Relaxed structures from a DFT study of interstitial O in a stack of monoclinic HfO2(010) between Pt(111) electrodes

They can include metastable forms and reference structures, such as a clean host or a free molecule. Learned potentials proposed many of the starting structures, and made any amorphous part.

A periodic cell (Hf56O113Pt80), relaxed in r2SCAN:
249
Lattice="10.9768 0 0 3.1423 9.7328 0 -0.1696 0.1661 30.4492" pbc="T T T"
Pt 7.548 2.158 0.048
Pt 10.286 2.283 0.048
Pt 6.239 4.573 0.001
Pt 11.845 4.732 0.001
Pt 6.65 9.625 0.009
Pt 9.334 9.586 0.032
Pt 9.056 4.769 0.053
Pt 5.146 7.111 0.099
Pt 10.56 7.206 0.051
Pt 11.994 9.542 0.069
Pt 3.799 9.633 0.113
Pt 2.346 7.151 0.191
Pt 4.93 3.833 2.245
Pt 2.187 3.883 2.247
Pt 3.471 1.434 2.262
Pt 0.727 1.482 2.318
Pt 7.692 3.839 2.314
Pt 10.437 3.886 2.334
Pt 3.704 6.267 2.308
Pt 6.447 6.27 2.275
Pt 5.154 8.772 2.306
Pt 6.175 1.411 2.366
Pt 8.95 1.426 2.409
Pt 9.17 6.29 2.369
Pt 11.91 6.318 2.4
Pt 7.902 8.718 2.367
Pt 10.625 8.742 2.446
Pt 13.379 8.739 2.426
Pt 3.555 2.987 4.514
Pt 5.047 5.419 4.534
Pt 4.822 0.547 4.641
Pt 2.088 0.565 4.608
Pt 6.317 2.98 4.578
Pt 9.066 3.025 4.64
Pt 11.795 3.004 4.621
Pt 2.318 5.422 4.596
Pt 7.8 5.446 4.587
Pt 3.77 7.861 4.633
Pt 6.503 7.862 4.568
Pt 7.588 0.566 4.71
Pt 10.329 0.575 4.668
Pt 10.545 5.441 4.686
Pt 9.275 7.869 4.665
Pt 12.029 7.863 4.71
Pt 4.908 2.124 6.825
Pt 3.672 4.578 6.799
Pt 6.465 4.606 6.773
Pt 5.156 7.015 6.822
Pt 2.195 2.125 6.879
Pt 7.702 2.191 6.914
Pt 10.433 2.166 6.942
Pt 11.898 4.586 6.918
Pt 7.943 6.998 6.882
Pt 3.842 9.419 6.915
Pt 6.59 9.381 6.908
Pt 9.174 4.58 6.986
Pt 2.426 6.983 6.992
Pt 10.64 7.016 6.989
Pt 9.33 9.437 6.983
Pt 12.09 9.412 6.982
Pt 5.118 3.813 8.966
Pt 0.75 1.235 9.143
Pt 3.515 1.215 9.136
Pt 6.28 1.378 9.102
Pt 2.368 3.791 9.096
Pt 6.511 6.186 9.09
Pt 9.03 1.373 9.155
Pt 3.791 6.238 9.238
Pt 7.922 3.958 9.347
Pt 12.036 6.194 9.315
Pt 7.881 8.452 9.28
Pt 5.153 8.563 9.321
Pt 10.642 8.579 9.284
Pt 13.419 8.572 9.398
Pt 10.625 3.812 9.463
Pt 9.371 6.192 9.538
O 3.54 0.92 11.146
O 8.976 1.133 11.142
O 6.283 1.823 11.061
O 2.403 3.688 11.113
O 0.837 1.215 11.166
O 4.379 5.994 11.2
O 7.515 4.353 11.391
O 7.757 8.013 11.398
O 10.285 8.875 11.352
Hf 6.359 6.164 11.824
Hf 11.543 3.046 11.867
Hf 12.361 8.975 11.913
Hf 5.313 0.306 11.977
Hf 7.888 2.517 12.23
Hf 9.599 7.04 12.244
Hf 5.196 9.706 12.274
Hf 3.49 4.673 12.484
O 11.637 7.255 12.786
O 9.955 2.578 13.027
O 5.486 4.834 13.084
O 3.109 9.098 13.169
O 5.449 7.776 13.261
O 3.754 0.159 13.401
O 6.221 1.628 13.447
O 1.482 4.154 13.407
O 7.781 6.488 13.395
O 8.56 0.401 13.525
O 10.073 5.455 13.47
O 1.408 1.477 13.56
O 3.858 3.04 13.632
O 9.227 8.634 13.617
O 2.998 6.143 13.727
O 7.745 3.547 13.973
Hf 10.391 1.099 14.405
Hf 11.94 5.929 14.381
Hf 7.286 8.266 14.512
Hf 5.722 3.425 14.556
Hf 3.859 7.61 14.81
Hf 8.584 5.12 14.916
Hf 7.017 0.307 14.964
Hf 2.321 2.751 14.959
O 12.801 7.504 15.452
O 11.245 2.553 15.597
O 6.527 5.002 15.627
O 8.185 9.755 15.704
O 5.746 8.125 15.906
O 3.433 9.392 15.923
O 8.907 0.878 15.973
O 1.859 4.525 16.01
O 10.495 5.704 15.96
O 8.133 6.923 16.035
O 6.544 2.041 16.087
O 4.217 3.267 16.079
O 2.638 1.295 16.341
O 10.498 8.591 16.348
O 4.152 6.247 16.355
O 8.901 3.802 16.458
Hf 12.498 8.777 17.005
Hf 4.644 1.443 17.092
Hf 10.925 3.92 17.058
Hf 6.191 6.345 17.068
Hf 8.102 2.26 17.529
Hf 3.378 4.698 17.494
Hf 9.669 7.101 17.493
Hf 4.938 9.537 17.468
O 11.709 7.237 18.127
O 10.112 2.394 18.192
O 5.385 4.845 18.198
O 6.943 9.674 18.194
O 1.48 4.103 18.532
O 7.741 6.535 18.549
O 3.049 8.97 18.485
O 8.526 0.44 18.603
O 6.171 1.664 18.588
O 3.822 2.882 18.639
O 10.104 5.329 18.627
O 5.38 7.755 18.599
O 1.481 1.162 18.954
O 7.738 3.604 19.008
O 3.047 6.038 18.996
O 9.343 8.458 18.988
Hf 10.433 1.014 19.633
Hf 12 5.903 19.639
Hf 5.718 3.471 19.659
Hf 7.305 8.323 19.652
Hf 6.988 0.272 20.082
Hf 2.292 2.681 20.074
Hf 8.56 5.139 20.098
Hf 3.854 7.568 20.071
O 12.791 7.453 20.738
O 4.968 0.121 20.762
O 11.256 2.528 20.755
O 6.537 4.988 20.783
O 8.894 0.836 21.109
O 4.197 3.277 21.135
O 10.468 5.734 21.131
O 5.771 8.135 21.113
O 1.828 4.486 21.182
O 8.114 6.922 21.232
O 3.423 9.363 21.184
O 6.529 2.047 21.265
O 8.91 3.742 21.531
O 2.651 1.322 21.563
O 4.182 6.212 21.553
O 10.436 8.671 21.61
Hf 10.898 3.901 22.205
Hf 6.197 6.358 22.24
Hf 12.478 8.797 22.232
Hf 4.655 1.477 22.26
Hf 3.356 4.665 22.637
Hf 8.079 2.228 22.695
Hf 9.662 7.143 22.687
Hf 4.959 9.538 22.658
O 10.102 2.383 23.348
O 5.344 4.86 23.378
O 11.682 7.266 23.366
O 7.023 9.663 23.372
O 3.807 2.885 23.733
O 1.446 4.079 23.713
O 10.081 5.314 23.718
O 7.748 6.608 23.75
O 5.39 7.745 23.736
O 3.039 8.932 23.681
O 8.505 0.443 23.775
O 6.178 1.633 23.863
O 7.679 3.684 24.011
O 2.985 6.028 24.107
O 1.518 1.135 24.152
O 9.421 8.405 24.341
Hf 10.439 0.999 24.792
Hf 5.684 3.469 24.801
Hf 11.966 5.855 24.779
Hf 7.359 8.379 24.872
Hf 8.52 5.169 25.164
Hf 3.895 7.492 25.182
Hf 2.316 2.695 25.283
Hf 7.052 0.25 25.441
O 6.573 4.956 25.894
O 11.293 2.43 25.973
O 8.181 9.834 26.064
O 8.936 0.718 26.212
O 4.21 3.132 26.22
O 10.362 5.687 26.187
O 12.869 7.189 26.151
O 5.765 8.124 26.197
O 3.428 9.221 26.242
O 8.925 3.555 26.322
O 1.753 4.43 26.372
O 4.258 6.04 26.632
O 8.09 6.902 26.601
O 6.562 2.028 26.723
O 2.609 1.347 26.786
O 10.599 8.534 27.079
Hf 10.703 3.799 27.326
Hf 6.204 6.31 27.423
Hf 4.569 1.527 27.464
Hf 12.671 8.958 27.471
Hf 4.995 9.434 27.739
Hf 2.625 5.651 27.794
Hf 9.795 6.837 27.905
Hf 7.766 3.185 27.982
O 6.303 4.569 28.412
O 8.936 4.968 28.38
O 11.498 5.438 28.384
O 9.697 2.485 28.488
O 6.902 9.619 28.452
O 2.202 7.392 28.628
O 5.029 7.532 28.553
O 3.227 9.868 28.571
Pt 4.687 2.381 30.132
Pt 3.382 4.779 30.196
Pt 1.955 2.459 30.338
Pt 7.718 7.335 30.385

A periodic cell (Hf56O113Pt80), relaxed in r2SCAN:
249
Lattice="10.9768 0 0 3.1423 9.7328 0 -0.1696 0.1661 30.4492" pbc="T T T"
Pt 7.547 2.158 0.045
Pt 11.851 4.732 -0.003
Pt 6.641 9.613 -0.002
Pt 9.329 9.584 0.036
Pt 10.29 2.286 0.052
Pt 9.057 4.766 0.054
Pt 5.132 7.108 0.087
Pt 10.552 7.204 0.057
Pt 11.989 9.544 0.091
Pt 3.792 9.631 0.105
Pt 2.337 7.149 0.194
Pt 3.474 1.436 2.244
Pt 4.926 3.829 2.223
Pt 2.18 3.88 2.232
Pt 0.727 1.483 2.313
Pt 7.69 3.831 2.315
Pt 10.428 3.88 2.34
Pt 3.699 6.264 2.296
Pt 6.444 6.26 2.257
Pt 5.157 8.773 2.285
Pt 6.178 1.406 2.365
Pt 8.947 1.428 2.428
Pt 9.166 6.286 2.366
Pt 11.905 6.316 2.409
Pt 7.906 8.714 2.35
Pt 13.38 8.745 2.431
Pt 10.628 8.741 2.457
Pt 3.562 2.976 4.492
Pt 5.051 5.402 4.508
Pt 6.516 7.851 4.535
Pt 4.832 0.534 4.636
Pt 2.099 0.558 4.583
Pt 6.315 2.955 4.563
Pt 11.807 3.001 4.614
Pt 2.319 5.419 4.589
Pt 7.801 5.425 4.577
Pt 3.779 7.856 4.61
Pt 7.605 0.57 4.743
Pt 10.35 0.57 4.693
Pt 9.068 3.004 4.671
Pt 10.546 5.431 4.689
Pt 9.29 7.867 4.662
Pt 12.037 7.87 4.722
Pt 6.466 4.536 6.746
Pt 4.939 2.088 6.821
Pt 3.671 4.531 6.764
Pt 5.17 6.953 6.757
Pt 7.969 6.976 6.843
Pt 2.208 2.089 6.868
Pt 11.898 4.55 6.922
Pt 3.859 9.386 6.909
Pt 6.62 9.359 6.874
Pt 10.448 2.131 6.971
Pt 7.756 2.171 6.987
Pt 9.187 4.555 6.98
Pt 2.431 6.969 6.979
Pt 10.664 7.018 6.992
Pt 9.369 9.432 6.991
Pt 12.118 9.438 7.04
Pt 5.119 3.725 8.95
Pt 6.571 6.109 9.004
Pt 3.576 1.175 9.122
Pt 6.379 1.343 9.139
Pt 2.345 3.699 9.083
Pt 3.761 6.118 9.145
Pt 5.172 8.462 9.087
Pt 0.738 1.168 9.154
Pt 7.977 8.406 9.231
Pt 12.036 6.115 9.288
Pt 10.692 8.55 9.318
Pt 7.903 3.85 9.375
Pt 13.392 8.525 9.436
Pt 9.064 1.285 9.51
Pt 10.592 3.694 9.472
Pt 9.393 6.102 9.499
O 4.425 5.655 11.037
O 3.579 0.872 11.135
O 6.352 1.774 11.093
O 2.438 3.613 11.103
O 5.282 8.084 11.06
O 0.859 1.102 11.171
O 7.476 4.395 11.38
O 7.895 7.986 11.351
O 10.351 8.868 11.384
Hf 11.613 2.958 11.838
Hf 6.246 6.332 11.82
Hf 12.383 8.848 11.949
Hf 5.331 0.277 11.983
Hf 7.899 2.596 12.207
Hf 9.592 7.014 12.229
Hf 5.228 9.636 12.31
Hf 3.485 4.64 12.497
O 11.69 7.183 12.741
O 9.912 2.489 12.849
O 5.45 4.914 13.14
O 3.093 9.068 13.21
O 3.796 0.115 13.406
O 8.55 0.449 13.356
O 1.472 4.138 13.388
O 7.78 6.511 13.385
O 6.216 1.653 13.46
O 10.075 5.456 13.488
O 5.467 7.747 13.498
O 1.367 1.506 13.563
O 3.852 3.015 13.637
O 9.262 8.614 13.63
O 2.996 6.149 13.717
O 7.743 3.579 13.932
Hf 10.386 1.085 14.368
Hf 11.95 5.891 14.399
Hf 5.71 3.455 14.546
Hf 7.295 8.249 14.57
Hf 7.007 0.322 14.933
Hf 8.578 5.146 14.921
Hf 3.859 7.585 14.866
Hf 2.301 2.74 14.957
O 12.773 7.489 15.457
O 11.201 2.573 15.554
O 6.539 5.001 15.654
O 8.201 9.768 15.715
O 8.892 0.865 15.894
O 3.422 9.395 15.926
O 1.847 4.519 16.003
O 10.489 5.705 15.969
O 5.767 8.133 16.01
O 6.545 2.056 16.083
O 4.213 3.274 16.081
O 8.143 6.919 16.052
O 2.623 1.3 16.346
O 8.892 3.799 16.44
O 4.148 6.234 16.381
O 10.488 8.608 16.351
Hf 12.485 8.782 16.997
Hf 4.643 1.453 17.095
Hf 10.91 3.917 17.053
Hf 6.192 6.337 17.102
Hf 8.089 2.267 17.519
Hf 3.369 4.683 17.508
Hf 9.677 7.113 17.502
Hf 4.936 9.531 17.482
O 11.707 7.242 18.129
O 10.108 2.381 18.169
O 5.369 4.842 18.222
O 6.94 9.688 18.209
O 1.473 4.098 18.525
O 3.041 8.966 18.485
O 8.518 0.445 18.58
O 6.166 1.667 18.589
O 3.815 2.878 18.646
O 10.101 5.326 18.625
O 7.741 6.539 18.56
O 5.378 7.753 18.633
O 1.474 1.162 18.965
O 7.736 3.605 18.998
O 3.038 6.034 19.001
O 9.339 8.461 18.995
Hf 10.428 1.012 19.627
Hf 11.996 5.9 19.64
Hf 5.714 3.466 19.672
Hf 7.298 8.329 19.664
Hf 6.985 0.275 20.082
Hf 2.283 2.677 20.081
Hf 8.557 5.14 20.1
Hf 3.846 7.566 20.081
O 11.244 2.531 20.749
O 12.782 7.449 20.742
O 4.968 0.125 20.77
O 6.538 4.983 20.789
O 8.887 0.834 21.098
O 4.192 3.275 21.141
O 10.461 5.734 21.13
O 5.768 8.138 21.131
O 1.822 4.485 21.182
O 8.11 6.922 21.235
O 3.415 9.363 21.184
O 6.526 2.049 21.267
O 8.905 3.74 21.529
O 2.643 1.322 21.569
O 4.179 6.209 21.556
O 10.43 8.672 21.61
Hf 10.892 3.902 22.205
Hf 6.194 6.356 22.246
Hf 12.471 8.798 22.232
Hf 4.649 1.477 22.269
Hf 3.35 4.664 22.641
Hf 8.074 2.23 22.696
Hf 9.657 7.146 22.69
Hf 4.952 9.535 22.662
O 10.097 2.383 23.345
O 5.337 4.86 23.382
O 11.676 7.267 23.368
O 7.015 9.664 23.379
O 3.801 2.886 23.737
O 1.439 4.078 23.713
O 10.076 5.314 23.717
O 5.385 7.742 23.741
O 3.034 8.931 23.68
O 8.5 0.445 23.772
O 7.744 6.607 23.751
O 6.173 1.634 23.864
O 7.674 3.685 24.011
O 2.978 6.028 24.106
O 1.511 1.137 24.153
O 9.416 8.407 24.34
Hf 10.435 0.999 24.791
Hf 5.679 3.47 24.807
Hf 11.959 5.853 24.779
Hf 7.353 8.377 24.876
Hf 8.516 5.169 25.167
Hf 3.891 7.489 25.183
Hf 2.31 2.695 25.285
Hf 7.046 0.251 25.441
O 6.568 4.961 25.893
O 11.288 2.428 25.975
O 12.863 7.19 26.149
O 8.177 9.833 26.065
O 8.93 0.717 26.209
O 4.203 3.132 26.222
O 10.357 5.687 26.187
O 5.76 8.124 26.2
O 3.423 9.22 26.238
O 8.921 3.552 26.319
O 1.747 4.431 26.373
O 4.252 6.037 26.631
O 8.085 6.902 26.601
O 6.556 2.029 26.718
O 2.604 1.345 26.783
O 10.593 8.533 27.079
Hf 10.697 3.796 27.33
Hf 6.201 6.312 27.427
Hf 4.563 1.526 27.463
Hf 12.665 8.95 27.46
Hf 4.985 9.437 27.74
Hf 2.619 5.652 27.795
Hf 9.789 6.835 27.911
Hf 7.763 3.18 27.981
O 6.299 4.563 28.402
O 8.932 4.963 28.377
O 11.49 5.435 28.386
O 6.897 9.612 28.444
O 9.691 2.482 28.49
O 5.007 7.531 28.544
O 2.18 7.391 28.63
O 3.21 9.865 28.567
Pt 4.685 2.375 30.123
Pt 3.383 4.775 30.189
Pt 1.953 2.456 30.312
Pt 6.068 4.74 30.437
Pt 7.708 7.322 30.367

A periodic cell (Hf56O113Pt80), relaxed in r2SCAN:
249
Lattice="10.9768 0 0 3.1423 9.7328 0 -0.1696 0.1661 30.4492" pbc="T T T"
Pt 10.308 2.28 0.041
Pt 9.07 4.764 0.038
Pt 10.581 7.202 0.037
Pt 6.675 9.623 0.009
Pt 9.356 9.576 0.029
Pt 7.571 2.144 0.051
Pt 5.157 7.1 0.108
Pt 12.017 9.529 0.062
Pt 3.812 9.625 0.111
Pt 2.369 7.125 0.186
Pt 4.948 3.819 2.233
Pt 2.211 3.856 2.225
Pt 3.498 1.415 2.252
Pt 0.76 1.455 2.311
Pt 7.71 3.82 2.295
Pt 10.455 3.855 2.303
Pt 3.733 6.249 2.298
Pt 6.477 6.261 2.281
Pt 9.2 6.283 2.342
Pt 5.19 8.745 2.317
Pt 6.2 1.4 2.366
Pt 8.976 1.4 2.413
Pt 11.946 6.306 2.377
Pt 7.933 8.711 2.375
Pt 10.665 8.736 2.437
Pt 13.429 8.732 2.432
Pt 3.591 2.973 4.502
Pt 5.084 5.416 4.532
Pt 2.136 0.548 4.617
Pt 4.871 0.548 4.646
Pt 6.342 2.965 4.57
Pt 9.086 2.982 4.607
Pt 11.833 2.979 4.584
Pt 2.363 5.419 4.568
Pt 7.823 5.428 4.556
Pt 10.585 5.429 4.592
Pt 6.579 7.856 4.607
Pt 10.382 0.536 4.702
Pt 7.639 0.565 4.742
Pt 3.841 7.858 4.661
Pt 9.325 7.872 4.652
Pt 12.083 7.867 4.681
Pt 4.954 2.118 6.836
Pt 9.21 4.545 6.812
Pt 3.704 4.592 6.77
Pt 6.486 4.575 6.764
Pt 11.928 4.591 6.822
Pt 5.237 7.042 6.84
Pt 2.23 2.122 6.881
Pt 10.458 2.059 6.889
Pt 8.025 6.98 6.9
Pt 10.727 7.051 6.888
Pt 6.667 9.39 6.937
Pt 7.76 2.166 6.971
Pt 2.538 7.062 6.954
Pt 9.395 9.447 6.996
Pt 3.931 9.453 7.028
Pt 12.154 9.433 7.068
Pt 10.539 3.573 9.044
Pt 2.352 3.804 9.027
Pt 5.082 3.789 8.97
Pt 6.361 1.373 9.149
Pt 6.557 6.158 9.063
Pt 12.16 6.289 9.097
Pt 3.55 1.231 9.151
Pt 9.427 6.052 9.181
Pt 3.874 6.272 9.22
Pt 0.785 1.189 9.304
Pt 7.812 3.777 9.274
Pt 7.97 8.447 9.281
Pt 10.782 8.675 9.297
Pt 5.239 8.577 9.431
Pt 9.073 1.3 9.567
Pt 13.508 8.614 9.591
O 2.219 4.017 11.03
O 6.367 1.728 11.109
O 10.285 5.375 11.1
O 3.598 0.964 11.152
O 4.358 5.984 11.19
O 0.914 1.591 11.302
O 7.515 4.376 11.364
O 7.851 7.879 11.36
O 10.31 8.761 11.365
Hf 11.29 3.564 11.689
Hf 6.332 6.171 11.819
Hf 5.342 0.217 11.97
Hf 12.332 8.838 11.983
Hf 2.026 0.104 12.23
Hf 7.879 2.56 12.252
Hf 9.621 6.906 12.26
Hf 3.44 4.68 12.482
O 9.926 2.57 12.834
O 11.681 7.193 12.845
O 5.453 4.813 13.065
O 5.424 7.796 13.248
O 3.03 9.073 13.192
O 3.771 0.117 13.332
O 8.51 0.524 13.314
O 1.416 4.143 13.381
O 7.76 6.462 13.407
O 6.169 1.639 13.459
O 3.79 3.027 13.607
O 9.233 8.62 13.641
O 10.071 5.468 13.676
O 1.424 1.265 13.787
O 3.004 6.106 13.784
O 7.72 3.558 13.966
Hf 10.374 1.134 14.348
Hf 5.665 3.421 14.544
Hf 11.945 5.891 14.501
Hf 7.258 8.26 14.49
Hf 3.852 7.643 14.798
Hf 6.965 0.311 14.937
Hf 2.271 2.724 14.945
Hf 8.531 5.134 14.988
O 11.155 2.623 15.524
O 12.776 7.513 15.464
O 6.472 5.003 15.629
O 8.141 9.781 15.679
O 8.866 0.864 15.878
O 5.716 8.142 15.897
O 3.387 9.409 15.941
O 1.824 4.52 16.014
O 6.511 2.047 16.089
O 4.18 3.27 16.061
O 10.477 5.716 16.074
O 8.094 6.934 16.053
O 2.586 1.341 16.401
O 4.119 6.27 16.372
O 10.455 8.614 16.362
O 8.854 3.804 16.488
Hf 12.467 8.795 17.002
Hf 4.611 1.449 17.096
Hf 10.89 3.912 17.085
Hf 6.154 6.357 17.073
Hf 8.058 2.25 17.528
Hf 3.36 4.703 17.493
Hf 9.648 7.111 17.513
Hf 4.901 9.539 17.47
O 11.685 7.253 18.143
O 10.091 2.357 18.163
O 5.362 4.843 18.197
O 6.925 9.66 18.18
O 1.458 4.1 18.531
O 3.018 8.968 18.494
O 8.494 0.441 18.588
O 6.141 1.661 18.589
O 3.801 2.886 18.64
O 7.716 6.533 18.556
O 5.353 7.755 18.601
O 10.082 5.319 18.658
O 1.462 1.147 18.976
O 7.72 3.587 19.014
O 3.023 6.033 19.002
O 9.32 8.457 19.014
Hf 10.411 1.009 19.639
Hf 11.978 5.906 19.645
Hf 5.694 3.47 19.663
Hf 7.28 8.324 19.654
Hf 6.963 0.273 20.089
Hf 2.27 2.68 20.076
Hf 8.536 5.136 20.106
Hf 3.83 7.568 20.074
O 11.228 2.536 20.743
O 12.77 7.451 20.746
O 4.941 0.128 20.761
O 6.513 4.987 20.781
O 8.871 0.833 21.104
O 4.176 3.275 21.135
O 10.448 5.738 21.145
O 5.748 8.136 21.114
O 1.807 4.484 21.184
O 8.091 6.92 21.237
O 3.399 9.363 21.19
O 6.508 2.048 21.268
O 8.89 3.741 21.537
O 2.626 1.327 21.572
O 4.162 6.212 21.555
O 10.412 8.676 21.621
Hf 10.881 3.9 22.208
Hf 6.177 6.357 22.242
Hf 12.458 8.796 22.238
Hf 4.635 1.477 22.265
Hf 3.338 4.663 22.637
Hf 8.061 2.224 22.697
Hf 9.644 7.139 22.689
Hf 4.94 9.535 22.659
O 10.089 2.375 23.343
O 5.329 4.854 23.373
O 11.666 7.263 23.37
O 7.007 9.658 23.371
O 3.792 2.883 23.734
O 1.431 4.075 23.713
O 10.067 5.309 23.721
O 5.374 7.741 23.735
O 3.023 8.927 23.684
O 8.491 0.442 23.778
O 7.733 6.603 23.751
O 6.163 1.629 23.863
O 7.667 3.678 24.013
O 2.972 6.024 24.109
O 1.504 1.129 24.155
O 9.408 8.399 24.346
Hf 10.427 0.996 24.794
Hf 5.671 3.466 24.799
Hf 11.954 5.851 24.781
Hf 7.348 8.376 24.871
Hf 8.509 5.164 25.166
Hf 3.881 7.49 25.183
Hf 2.305 2.689 25.284
Hf 7.042 0.244 25.444
O 6.558 4.956 25.884
O 11.284 2.426 25.972
O 8.172 9.83 26.062
O 8.928 0.711 26.216
O 4.201 3.129 26.22
O 10.353 5.683 26.187
O 12.858 7.185 26.152
O 5.755 8.118 26.194
O 3.419 9.218 26.246
O 8.917 3.549 26.32
O 1.745 4.424 26.369
O 4.249 6.037 26.632
O 8.08 6.894 26.605
O 6.555 2.02 26.723
O 2.603 1.339 26.784
O 10.593 8.528 27.079
Hf 10.698 3.794 27.327
Hf 6.196 6.301 27.417
Hf 4.563 1.523 27.463
Hf 12.666 8.953 27.475
Hf 4.997 9.425 27.739
Hf 2.621 5.639 27.792
Hf 9.79 6.832 27.905
Hf 7.766 3.167 27.981
O 6.315 4.562 28.404
O 8.942 4.952 28.376
O 11.499 5.436 28.378
O 6.905 9.608 28.448
O 9.698 2.468 28.481
O 2.218 7.387 28.624
O 5.046 7.527 28.56
O 3.231 9.857 28.575
Pt 4.709 2.368 30.118
Pt 3.399 4.76 30.183
Pt 1.976 2.443 30.307
Pt 6.081 4.722 30.444
Pt 11.69 4.887 30.436
Pt 7.735 7.332 30.391
